Relaxed structures: amorphous SiO2/HfO2 with an oxide layer of 50% Ac and 50% Nb

Each slab has the added oxide between SiO2 below and HfO2 above. Learned potentials melted, quenched and relaxed it. DFT then relaxed only its middle, for up to 12 steps.

A slab (Ac4Hf24Nb4O112Si24), relaxed in r2SCAN:
168
Lattice="10.5 0 0 0 10.5 0 0 0 30" pbc="T T F"
O 7.487 4.775 5.271
O 4.785 4.361 5.38
O 6.222 2.207 5.543
O 2.153 3.563 5.74
O 9.976 4.324 5.705
O 9.567 6.902 5.736
Si 6.265 3.812 5.829
O 0.274 1.742 6.03
Si 8.825 5.439 6.034
O 1.538 8.068 5.956
O 9.984 9.557 6.125
O 6.051 10.086 6.103
O 8.296 1.01 6.197
Si 0.625 3.317 6.274
Si 3.409 4.463 6.263
O 2.889 5.972 6.285
O 4.306 8.141 6.36
Si 6.728 1.001 6.527
Si 10.488 8.053 6.474
Si 9.77 0.587 6.618
Si 2.859 7.511 6.725
Si 5.507 8.925 7.106
O 6.395 3.799 7.45
O 8.242 5.737 7.52
O 6.797 7.999 7.544
O 0.604 3.731 7.829
O 3.838 4.085 7.797
O 0.049 7.833 8.126
O 9.853 0.628 8.225
O 6.477 1.127 8.155
Si 7.15 6.618 8.338
O 2.609 7.785 8.309
O 3.565 1.719 8.386
O 4.895 9.647 8.425
Si 5.287 4.387 8.459
O 5.663 5.964 8.525
Si 4.907 0.772 8.748
Si 2.187 2.8 8.849
Si 1.298 8.167 9.174
O 1.298 1.698 9.542
Si 0.154 0.561 9.644
O 1.012 9.662 9.667
O 5.441 3.669 9.872
O 2.531 3.905 9.994
O 7.354 6.773 9.98
O 4.98 0.813 10.329
O 1.773 7.352 10.505
O 4.664 6.846 10.906
O 9.84 0.842 10.983
Si 6.247 6.586 11.189
Si 3.071 7.049 11.448
Si 5.482 3.569 11.477
Si 2.53 4.054 11.643
Si 5.54 0.725 11.811
O 6.337 4.988 11.88
O 6.235 2.222 11.983
O 6.68 10.095 12.039
O 4.021 3.518 12.104
O 2.639 5.628 12.081
O 1.344 3.273 12.328
O 6.873 7.437 12.419
O 3.224 8.304 12.449
O 4.228 0.323 12.683
Ac 9.884 2.188 12.937
Si 6.8 8.914 13.176
O 9.136 4.787 13.373
Si 3.886 9.406 13.437
Nb 7.17 5.007 13.981
O 5.372 8.936 13.967
O 7.989 9.159 14.175
O 6.727 3.365 14.317
O 0.414 7.099 14.666
O 5.822 6.036 14.752
O 3.021 9.562 14.758
Nb 10.219 5.466 14.946
O 0.485 1.758 15.234
O 1.061 4.35 15.208
O 8.424 1.096 15.303
O 8.273 5.165 15.607
O 4.587 1.154 15.668
Si 9.819 1.156 16.138
O 4.628 4.118 16.13
O 4.317 7.895 16.22
Hf 8.111 9.51 16.193
O 7.91 7.605 16.281
Nb 4.461 9.904 16.407
Ac 2.568 2.663 16.465
Nb 4.817 5.966 16.531
Ac 1.625 8.12 16.538
O 10.15 10.046 16.508
O 6.376 10.216 16.762
Ac 6.41 2.337 16.865
O 9.895 5.936 17.015
Si 8.189 6.216 17.004
O 2.756 10.448 17.042
O 2.985 5.823 17.05
O 6.653 5.495 17.258
O 9.359 1.702 17.602
O 4.271 1.811 18.408
O 4.499 9.448 18.54
O 8.554 9.463 18.529
O 4.871 6.731 18.648
O 1.377 1.507 18.679
O 8.252 6.7 18.67
O 1.341 4.215 18.764
O 1.299 6.763 18.812
O 1.262 9.415 18.838
Hf 10.133 0.213 18.928
O 8.32 4.242 18.882
O 4.82 4.314 18.926
Hf 3.014 0.293 19.128
Hf 10.119 5.523 19.149
Hf 3.04 5.576 19.169
Hf 6.52 5.516 19.339
O 6.652 1.972 19.636
Hf 4.798 2.779 20.22
Hf 4.861 8.294 20.224
Hf 8.232 8.342 20.238
O 9.909 1.709 20.306
Hf 1.303 2.851 20.296
Hf 8.258 2.886 20.345
Hf 1.272 8.105 20.382
O 3.116 7.047 20.526
O 9.969 7.017 20.504
O 3.052 1.711 20.64
O 6.559 7.044 20.569
O 10.008 9.551 20.743
O 2.99 4.239 20.751
O 10.127 4.244 20.77
O 3.074 9.521 20.773
O 6.541 9.492 20.753
O 6.544 4.186 20.859
O 1.293 3.098 22.432
O 4.795 3.095 22.43
O 8.29 3.097 22.429
O 1.297 8.348 22.436
O 4.791 8.346 22.43
O 8.292 8.345 22.433
O 1.293 0.375 22.628
O 4.791 0.374 22.629
O 8.293 0.372 22.627
O 1.294 5.626 22.627
O 4.793 5.623 22.624
O 8.293 5.625 22.627
Hf 3.043 4.511 22.913
Hf 6.542 4.511 22.913
Hf 10.042 4.513 22.914
Hf 3.042 9.761 22.918
Hf 6.541 9.761 22.915
Hf 10.043 9.762 22.917
Hf 1.293 1.848 24.017
Hf 4.792 1.848 24.017
Hf 8.291 1.849 24.014
Hf 1.295 7.097 24.019
Hf 4.793 7.098 24.015
Hf 8.293 7.098 24.018
O 3.041 0.702 24.444
O 6.543 0.703 24.439
O 10.042 0.703 24.441
O 3.044 3.143 24.389
O 6.543 3.145 24.391
O 10.04 3.145 24.388
O 3.044 5.95 24.439
O 6.543 5.952 24.439
O 10.044 5.952 24.441
O 3.046 8.393 24.395
O 6.54 8.394 24.389
O 10.042 8.394 24.392

A slab (Ac4Hf24Nb4O112Si24), relaxed in r2SCAN:
168
Lattice="10.5 0 0 0 10.5 0 0 0 30" pbc="T T F"
O 8.751 1.072 5.285
O 0.899 1.515 5.402
O 9.747 3.645 5.493
O 7.981 8.925 5.563
O 6.188 0.344 5.763
O 3.649 1.097 5.817
O 9.071 6.394 5.769
Si 9.928 2.061 5.873
Si 7.746 10.481 6.002
O 7.373 4.471 6.142
Si 8.949 4.845 6.274
Si 2.13 1.106 6.4
Si 8.864 7.868 6.444
O 10.311 8.581 6.523
Si 5.07 1.144 6.615
O 5.533 2.681 6.782
O 1.906 10.106 6.977
Si 6.373 3.944 7.292
O 9.815 1.931 7.502
O 2.064 2.247 7.534
O 8.029 0.079 7.608
O 5.334 5.141 7.633
Si 0.784 9.171 7.66
O 9.45 4.824 7.831
O 8.181 7.773 7.929
O 4.922 0.519 8.115
O 1.421 7.861 8.346
Si 9.256 0.728 8.441
O 7.304 3.575 8.586
O 10.433 10.126 8.672
O 3.167 4.187 8.782
Si 4.35 5.271 8.901
Si 2.384 2.801 8.997
O 3.718 6.763 8.981
Si 8.527 4.507 9.138
Si 7.805 7.468 9.45
O 0.946 2.933 9.645
Si 2.251 7.237 9.583
Si 4.519 0.713 9.681
O 7.951 5.887 9.741
O 3.396 1.902 9.848
O 8.664 1.125 9.89
O 3.655 9.851 9.871
O 6.316 7.834 10.013
O 5.193 4.868 10.215
O 1.497 5.958 10.288
O 8.858 8.273 10.385
O 9.256 3.917 10.48
O 5.59 0.853 10.84
O 2.241 8.182 10.912
Si 0.16 3.215 10.983
Si 3.291 9.344 11.347
Si 8.855 1.15 11.498
Si 5.927 7.821 11.607
O 10.298 1.864 11.755
Si 4.94 4.99 11.805
Si 1.808 5.487 11.825
Si 8.694 8.657 11.946
O 1 4.106 11.993
O 4.574 8.56 11.993
O 3.382 5.282 12.055
O 5.865 6.301 12.215
O 9.133 10.185 12.18
O 2.969 0.049 12.365
O 7.151 8.514 12.393
O 7.857 1.93 12.476
O 5.539 3.8 12.661
O 9.515 7.598 12.839
O 1.283 6.357 13.056
Ac 5.364 1.344 13.229
Ac 7.923 4.539 13.27
O 1.232 8.968 13.368
Si 0.466 7.617 13.618
Nb 2.052 0.069 14.228
O 1.226 1.652 14.177
O 9.751 3.829 14.445
O 6.736 10.325 14.665
Ac 9.322 1.455 14.825
O 7.069 2.753 14.908
O 3.672 0.29 14.956
O 0.136 7.327 15.166
O 7.561 5.231 15.656
O 0.634 10.055 15.681
O 4.906 3.183 16.256
Ac 0.125 4.998 16.346
Nb 6.72 9.801 16.397
Nb 6.817 3.801 16.457
O 2.567 4.686 16.549
O 8.598 9.867 16.606
O 5.859 8.153 16.794
Nb 10.439 8.633 16.77
O 8.86 2.854 16.948
Si 3.999 4.28 17.092
O 5.31 5.314 17.227
O 9.239 7.173 17.234
O 5.862 0.689 17.279
O 1.615 7.963 17.363
Hf 5.581 7.072 18.437
O 6.893 3.381 18.481
O 3.759 3.422 18.57
O 0.477 3.563 18.671
O 10.16 9.035 18.68
Hf 9.116 2.235 18.823
O 0.315 1.048 18.879
O 3.705 6.019 18.89
O 7.328 5.996 18.886
O 3.634 0.912 18.96
Hf 5.557 1.819 18.975
O 7.496 0.999 19.115
O 0.335 6.275 19.087
Hf 2.001 2.192 19.235
Hf 2.196 7.302 19.165
O 7.049 8.501 19.229
Hf 8.899 7.354 19.269
O 4.168 8.434 19.305
O 8.965 3.576 20.293
Hf 7.154 4.623 20.353
Hf 3.852 4.683 20.43
Hf 0.291 4.763 20.392
O 1.879 8.85 20.402
Hf 3.631 9.999 20.388
Hf 0.187 10.051 20.379
Hf 7.494 10.016 20.465
O 5.474 3.34 20.552
O 5.531 0.433 20.715
O 2.084 3.518 20.678
O 5.521 5.958 20.834
O 9.089 8.756 20.822
O 1.967 0.831 20.867
O 9.126 0.822 20.915
O 2.09 6.025 20.899
O 9.006 5.993 20.884
O 3.78 4.844 22.534
O 7.281 4.845 22.532
O 0.288 4.851 22.537
O 0.28 10.101 22.532
O 3.782 10.096 22.53
O 7.286 10.095 22.53
O 0.283 2.129 22.723
O 3.783 2.122 22.727
O 7.285 2.121 22.726
O 0.285 7.377 22.726
O 3.783 7.371 22.728
O 7.285 7.371 22.727
Hf 2.031 1.01 23.012
Hf 5.533 1.008 23.014
Hf 9.035 1.009 23.015
Hf 2.033 6.258 23.021
Hf 5.533 6.258 23.017
Hf 9.035 6.26 23.016
Hf 0.284 3.595 24.118
Hf 3.782 3.593 24.117
Hf 7.284 3.593 24.115
Hf 0.284 8.847 24.116
Hf 3.784 8.845 24.114
Hf 7.285 8.844 24.115
O 2.031 2.445 24.541
O 5.534 2.445 24.54
O 9.035 2.446 24.543
O 2.034 4.888 24.497
O 5.532 4.886 24.49
O 9.031 4.887 24.487
O 2.034 7.698 24.544
O 5.534 7.696 24.541
O 9.035 7.696 24.543
O 2.032 10.139 24.485
O 5.533 10.137 24.486
O 9.032 10.137 24.49

A slab (Ac4Hf24Nb4O112Si24), relaxed in r2SCAN:
168
Lattice="10.5 0 0 0 10.5 0 0 0 31" pbc="T T F"
O 8.5 3.417 5.429
O 6.526 1.433 5.947
Si 7.221 2.867 6.348
O 3.839 0.305 6.517
O 5.876 3.805 6.561
Si 9.366 3.855 6.818
Si 5.399 0.698 6.913
O 0.466 3.497 7.038
O 9.153 5.465 6.971
O 6.089 9.77 7.181
O 1.533 9.385 7.368
Si 2.679 0.043 7.665
O 8.234 2.994 7.701
O 3.312 3.668 7.662
O 7.688 7.738 7.759
O 1.906 1.447 7.897
Si 4.943 3.433 7.872
Si 1.785 3.06 7.963
O 5.182 1.82 8.104
Si 8.811 6.591 8.092
O 10.291 7.312 8.284
Si 6.584 8.789 8.349
Si 1.046 8.331 8.547
O 2.461 7.602 8.99
O 5.242 8.067 8.971
O 3.459 9.999 9.011
O 5.672 4.279 9.052
O 8.081 5.749 9.289
O 7.314 9.8 9.398
O 1.367 3.552 9.46
Si 3.756 8.474 9.542
O 0.505 9.265 9.761
Si 7.021 4.661 9.879
O 7.862 3.351 10.303
O 10.328 2.242 10.874
Si 7.635 9.924 10.944
Si 0.95 3.41 11.022
O 8.211 0.882 11.175
Si 8.747 2.361 11.203
O 6.399 5.39 11.164
O 3.863 8.449 11.169
O 8.793 8.844 11.308
Si 10.418 9.003 11.27
O 6.22 9.825 11.717
O 2.342 3.164 11.827
O 4.353 1.379 11.89
O 0.098 4.559 11.885
O 0.539 7.657 11.972
O 0.293 10.266 12.208
Si 5.483 0.462 12.646
O 8.663 2.954 12.715
Si 6.672 5.751 12.689
Si 3.244 2.195 12.77
O 6.044 7.256 12.893
O 8.266 5.574 13.037
O 2.917 6.776 12.991
Si 9.438 4.375 13.069
Nb 4.349 8.059 13.056
Si 1.488 7.5 13.28
O 2.17 1.175 13.393
O 6.549 1.285 13.419
O 5.739 4.831 13.594
O 2.019 9.023 13.649
O 4.595 9.966 13.64
Si 1.175 10.444 13.563
O 4.043 2.877 14.02
O 9.86 4.143 14.568
O 0.758 6.881 14.571
Si 5.215 3.816 14.73
O 0.198 0.153 14.827
O 4.28 7.943 14.992
Ac 8.169 1.46 15.082
O 6.494 3.154 15.432
O 6.54 10.02 15.739
O 4.386 4.578 15.906
Hf 4.507 9.833 15.91
O 2.708 0.262 15.999
O 6.407 6.617 16.104
O 8.835 7.838 16.1
Ac 8.444 5.29 16.192
Si 1.099 6.934 16.18
O 2.568 6.497 16.532
Hf 4.518 6.484 16.736
Hf 7.15 8.409 16.774
O 0.879 8.463 16.801
Hf 0.914 10.457 16.788
O 9.696 1.027 17.098
O 0.864 3.434 17.074
O 0.061 6.151 17.107
O 4.912 8.487 17.448
Ac 3.433 2.722 17.501
O 4.647 0.461 17.672
O 8.312 3.094 17.66
Nb 10.308 2.58 18.203
Hf 9.829 7.808 18.238
O 8.179 9.217 18.24
O 1.463 1.31 18.293
O 8.213 6.53 18.406
O 5.653 3.219 18.47
O 4.807 5.875 18.623
Si 7.199 3 18.85
O 2.516 9.252 19.139
O 10.46 9.619 19.159
Nb 4.292 9.871 19.253
O 10.092 3.988 19.509
O 3.378 3.931 19.617
O 7.473 1.668 19.74
O 7.284 4.333 19.801
Hf 8.619 10.297 19.887
Nb 5.314 4.788 20.043
O 10.393 6.897 19.956
O 6.304 10 19.957
O 3.53 0.898 20.103
O 10.035 1.44 20.113
Hf 1.416 0.322 20.231
Hf 8.475 6.108 20.367
O 4.46 8.19 20.389
O 8.184 8.205 20.724
O 6.406 6.364 20.839
O 5.226 2.696 21.184
Ac 2.157 7.399 21.195
Hf 6.268 8.361 21.329
O 1.533 2.036 21.419
Hf 3.214 3.118 21.405
Hf 10.381 3.363 21.389
Hf 6.342 1.096 21.518
O 4.394 4.981 21.721
O 8.129 0.085 21.842
O 1.443 4.586 21.817
O 8.837 4.712 21.837
O 1.422 9.642 21.782
O 5.101 10.13 21.992
O 3.132 3.348 23.509
O 6.629 3.352 23.512
O 10.135 3.355 23.507
O 3.134 8.599 23.5
O 6.633 8.603 23.504
O 10.133 8.605 23.508
O 3.135 0.626 23.702
O 6.635 0.631 23.697
O 10.135 0.631 23.694
O 3.133 5.873 23.696
O 6.635 5.878 23.699
O 10.132 5.882 23.705
Hf 1.38 4.763 23.991
Hf 4.883 4.759 23.99
Hf 8.384 4.765 23.992
Hf 1.384 10.013 23.986
Hf 4.885 10.013 23.986
Hf 8.385 10.014 23.987
Hf 3.134 2.097 25.093
Hf 6.635 2.096 25.092
Hf 10.135 2.098 25.089
Hf 3.135 7.347 25.084
Hf 6.635 7.349 25.087
Hf 10.134 7.352 25.093
O 1.383 0.948 25.515
O 4.887 0.95 25.514
O 8.385 0.949 25.515
O 1.38 3.39 25.465
O 4.88 3.392 25.469
O 8.386 3.39 25.463
O 1.386 6.201 25.516
O 4.884 6.2 25.51
O 8.382 6.202 25.521
O 1.386 8.642 25.459
O 4.883 8.642 25.458
O 8.383 8.644 25.46

A slab (Ac4Hf24Nb4O112Si24), relaxed in r2SCAN:
168
Lattice="10.5 0 0 0 10.5 0 0 0 30" pbc="T T F"
O 1.021 2.878 5.338
O 8.848 3.365 5.318
O 9.662 0.844 5.469
O 3.728 3.622 5.504
O 1.872 5.429 5.525
O 8.555 5.945 5.548
O 8.934 8.699 5.465
O 5.6 1.878 5.806
O 6.349 4.383 5.8
Si 10.038 2.383 5.858
Si 2.183 3.877 5.934
Si 7.954 4.515 6.064
O 3.03 7.819 6.152
Si 8.817 10.15 6.2
Si 5.149 3.364 6.252
Si 9.135 7.288 6.267
O 4.617 9.996 6.321
O 7.244 10.468 6.317
O 0.26 7.228 6.445
Si 1.817 6.752 6.48
Si 5.798 0.552 6.697
Si 4.233 8.568 6.987
O 5.679 7.827 7.182
O 10.024 2.492 7.486
O 2.139 3.711 7.554
O 8.223 7.359 7.626
O 8.171 4.303 7.68
O 9.385 9.998 7.701
O 4.959 3.397 7.879
O 2.187 6.271 7.991
O 5.723 0.973 8.279
Si 9.48 3.697 8.428
Si 6.803 7.678 8.351
O 0.044 4.913 8.53
O 3.749 8.803 8.501
O 1.15 9.013 8.499
Si 1.66 4.864 8.587
Si 4.652 2.086 8.845
O 3.104 1.529 9.014
Si 10.202 9.527 8.983
O 6.447 6.306 9.171
O 6.885 8.913 9.384
Si 2.448 8.686 9.451
O 0.47 0.497 9.729
O 9.046 3.193 9.887
O 2.392 4.839 10.049
Si 2.056 0.827 10.124
O 9.34 8.717 10.09
O 5.171 2.532 10.276
O 2.07 7.412 10.348
O 2.678 9.886 10.505
Si 6.012 6.279 10.728
O 4.447 6.669 10.775
Si 7.788 8.744 10.754
Si 2.896 6.159 10.965
Si 8.676 3.417 11.425
O 5.994 4.808 11.435
O 7.15 7.311 11.392
O 2.295 1.689 11.492
Si 5.714 3.224 11.593
O 7.267 2.639 11.775
O 7.738 9.881 11.842
O 8.627 4.963 11.886
O 9.858 2.707 12.321
O 2.577 5.936 12.491
O 4.532 2.849 12.673
Si 3.019 2.217 12.838
O 1.947 3.341 13.352
Si 0.337 3.288 13.539
Nb 8.602 5.889 13.58
O 9.587 7.344 13.6
Ac 8.337 0.708 13.682
O 10.361 4.778 13.932
O 3.11 1.113 14.041
O 6.856 6.444 14.13
O 2.35 9.047 14.313
O 7.178 2.6 14.386
Ac 1.622 6.809 14.404
O 0.035 2.143 14.637
Si 2.654 10.402 15.042
O 6.721 9.816 15.187
O 8.384 5.122 15.499
O 1.455 0.365 16.092
Hf 6.518 6.147 16.063
Hf 7.038 2.747 16.249
O 3.831 10.223 16.244
O 8.651 1.313 16.322
O 5.756 4.409 16.51
O 2.983 5.938 16.463
O 0.086 6.651 16.491
Hf 0.018 1.824 16.616
O 5.355 7.767 16.676
Nb 5.806 9.987 16.67
O 5.74 1.367 16.824
O 0.442 3.849 16.853
Nb 9.637 5.274 16.998
O 7.879 6.574 17.528
O 8.312 3.67 17.625
O 2.093 8.52 17.576
Hf 3.628 7.316 17.68
Ac 3.048 3.813 17.809
O 1.422 1.689 18.148
O 7.125 9.949 18.118
Hf 2.545 10.369 18.1
O 4.275 9.212 18.819
O 4.153 5.763 18.95
O 3.838 1.601 19.072
O 9.275 1.581 19.103
O 9.616 5.415 19.072
O 9.048 8.827 19.345
Hf 8.088 6.951 19.478
Nb 8.074 0.152 19.61
Hf 8.28 3.498 19.569
O 6.875 2.103 19.748
O 1.411 10.022 19.829
O 1.637 4.151 19.92
O 7.06 5.054 20.048
O 6.327 7.472 20.152
O 1.272 7.162 20.426
Ac 0.971 1.843 20.545
Hf 5.072 1.729 20.593
Hf 5.175 5.568 20.647
Hf 0.399 5.438 20.712
Hf 0.132 8.757 20.683
Hf 4.997 8.926 20.682
O 6.513 10.388 20.713
O 4.468 3.646 21.078
O 9.551 3.677 21.141
O 9.368 0.011 21.19
O 9.287 7.019 21.194
O 3.978 0.13 21.289
O 4.082 7.181 21.281
O 0.081 1.873 22.842
O 0.082 5.368 22.846
O 0.082 8.874 22.844
O 5.334 1.876 22.862
O 5.332 5.375 22.861
O 5.335 8.87 22.86
O 2.806 1.872 23.049
O 8.053 1.87 23.046
O 8.053 5.371 23.039
O 8.053 8.87 23.036
O 2.808 5.369 23.052
O 2.808 8.874 23.051
Hf 3.922 0.123 23.343
Hf 9.17 0.12 23.323
Hf 3.924 3.62 23.347
Hf 9.171 3.621 23.324
Hf 3.925 7.122 23.344
Hf 9.172 7.12 23.324
Hf 1.329 1.87 24.432
Hf 6.589 1.869 24.443
Hf 1.333 5.368 24.434
Hf 6.589 5.37 24.441
Hf 1.333 8.871 24.431
Hf 6.591 8.868 24.439
O 0.037 0.126 24.797
O 5.293 0.123 24.815
O 0.039 3.62 24.799
O 5.295 3.624 24.82
O 0.04 7.121 24.798
O 5.293 7.122 24.82
O 2.479 0.121 24.864
O 7.737 0.114 24.857
O 2.481 3.618 24.868
O 7.737 3.621 24.857
O 2.48 7.12 24.861
O 7.738 7.12 24.855

A slab (Ac4Hf24Nb4O112Si24), relaxed in r2SCAN:
168
Lattice="10.5 0 0 0 10.5 0 0 0 30" pbc="T T F"
O 0.058 4.29 5.184
O 0.013 8.662 5.176
O 9.067 2.102 5.293
O 8.322 10.027 5.255
O 1.52 6.485 5.427
O 8.272 7.332 5.45
O 2.605 4.09 5.549
O 2.578 8.879 5.516
O 6.614 1.457 5.574
O 8.034 4.657 5.646
Si 9.034 8.709 5.826
Si 8.101 0.973 5.929
Si 9.26 3.594 5.853
Si 1.323 4.971 5.924
Si 1.286 8.006 5.904
O 4.821 10.1 5.939
O 4.25 2.17 6.033
O 4.728 7.453 6.07
Si 5.319 1.043 6.429
O 4.949 4.838 6.372
Si 3.943 8.838 6.366
Si 3.852 3.66 6.461
Si 8.076 6.075 6.453
Si 5.199 6.271 7.076
O 6.773 6.34 7.337
O 9.481 3.463 7.47
O 9.29 6.03 7.535
O 1.049 8.034 7.517
O 9.126 8.83 7.45
O 8.233 0.871 7.551
O 1.112 4.947 7.552
O 3.565 8.89 7.945
O 5.707 0.946 8.019
O 3.523 3.583 8.022
Si 10.117 4.784 8.174
O 4.507 6.543 8.523
Si 10.39 8.672 8.453
Si 7.152 0.854 8.771
O 1.491 1.993 8.798
O 0.405 10.153 8.814
Si 3.815 7.839 9.149
Si 2.663 3.098 9.31
O 7.576 2.251 9.558
O 9.769 4.189 9.659
Si 0.831 0.857 9.806
O 7.09 10.133 9.774
O 2.137 4.475 10.037
O 7.482 7.623 10.046
O 2.614 7.299 10.084
O 4.898 8.595 10.11
Si 8.975 2.823 10.29
O 9.982 1.578 10.378
O 3.747 2.454 10.369
Si 9.15 7.883 10.453
Si 6.465 8.825 10.471
O 9.718 6.474 10.831
O 1.805 0.329 10.94
Si 2.744 5.752 10.926
Ac 6.567 5.04 11.077
O 4.316 5.616 11.149
O 8.456 3.48 11.648
O 8.982 8.94 11.729
Si 4.2 2.337 11.931
O 6.409 8.97 12.07
O 1.865 5.944 12.223
Ac 3.092 9.317 12.225
O 5.615 3.09 12.282
O 4.645 0.86 12.454
Ac 10.185 5.087 12.726
O 3.048 2.925 12.925
O 7.611 6.05 12.87
Si 7.836 9.299 12.866
O 7.76 0.359 13.253
O 0.221 2.701 13.377
O 1.328 8.425 13.58
Hf 6.357 1.675 13.716
O 1.998 0.325 14.069
Nb 1.745 2.143 14.098
O 7.836 8.342 14.167
Si 7.839 6.696 14.337
O 3.951 8.784 14.568
O 9.34 6.229 14.77
O 6.995 3.157 14.863
O 5.433 0.758 15.203
Nb 1.76 8.925 15.316
O 6.756 6.158 15.412
O 1.637 2.711 15.867
O 1.899 7.291 16.045
Nb 4.638 9.732 15.985
O 0.093 9.392 16.083
Nb 6.552 4.357 16.309
O 4.862 4.304 16.477
O 2.948 10.054 16.625
Ac 10.276 6.559 17.031
O 5.674 8.722 17.143
O 7.84 0.339 17.373
O 10.047 4.13 17.499
O 8.499 8.142 17.589
Hf 9.526 9.877 17.711
Hf 1.002 2.783 17.762
O 7.56 5.543 17.8
O 7.077 3.165 17.861
Hf 6.706 7.331 18.242
O 0.302 1.032 18.296
O 2.78 2.968 18.569
O 4.935 1.323 18.752
Hf 7.026 1.356 18.771
O 1.825 6.456 18.943
O 0.262 8.484 18.864
Hf 8.542 4.154 19.087
O 5.13 6.417 19.113
O 3.746 9.101 19.308
O 8.66 2.142 19.513
Si 3.971 2.464 19.512
O 9.542 5.976 19.575
O 0.266 3.407 19.84
O 9.207 10.009 19.824
Hf 2.037 8.341 19.908
O 7.375 7.773 20.05
O 4.922 3.639 20.085
Hf 0.845 5.352 20.259
Hf 10.328 1.229 20.407
Hf 4.677 10.363 20.417
Hf 9.275 8.03 20.52
O 6.613 0.374 20.622
Hf 4.397 5.532 20.62
O 3.465 1.456 20.723
O 1.33 10.219 20.816
O 7.629 4.232 20.932
O 2.628 4.454 20.962
O 0.644 7.342 21.194
O 3.142 7.061 21.286
O 8.98 1.364 21.968
O 0.921 1.977 22.118
O 3.911 9.729 22.154
O 0.578 5.152 22.313
O 8.88 6.313 22.346
O 9.053 9.144 22.402
O 5.464 5.527 22.462
O 6.368 8.902 22.543
Hf 2.257 0.351 22.743
Hf 1.971 3.696 22.708
Hf 6.955 4.009 22.729
Hf 7.397 0.247 22.811
O 6.261 2.087 22.883
Hf 1.863 6.958 22.965
O 1.405 8.927 23.079
O 3.284 2.247 23.235
Hf 7.535 7.431 23.491
Hf 9.955 1.932 23.653
O 2.899 5.153 23.714
O 8.588 3.428 23.775
Hf 9.743 5.24 23.871
Hf 4.743 9.067 23.946
Hf 10.128 9.211 24.112
O 7.465 5.503 24.177
O 3.446 7.481 24.172
O 8.777 0.389 24.319
O 0.776 0.483 24.264
Hf 4.87 1.838 24.316
O 0.551 3.621 24.296
Hf 4.753 5.74 24.277
O 6.061 0.148 24.437
O 0.327 6.9 24.356
O 3.548 0.13 24.476
O 5.832 7.453 24.71
O 5.201 3.788 24.791
O 8.594 8.189 24.883
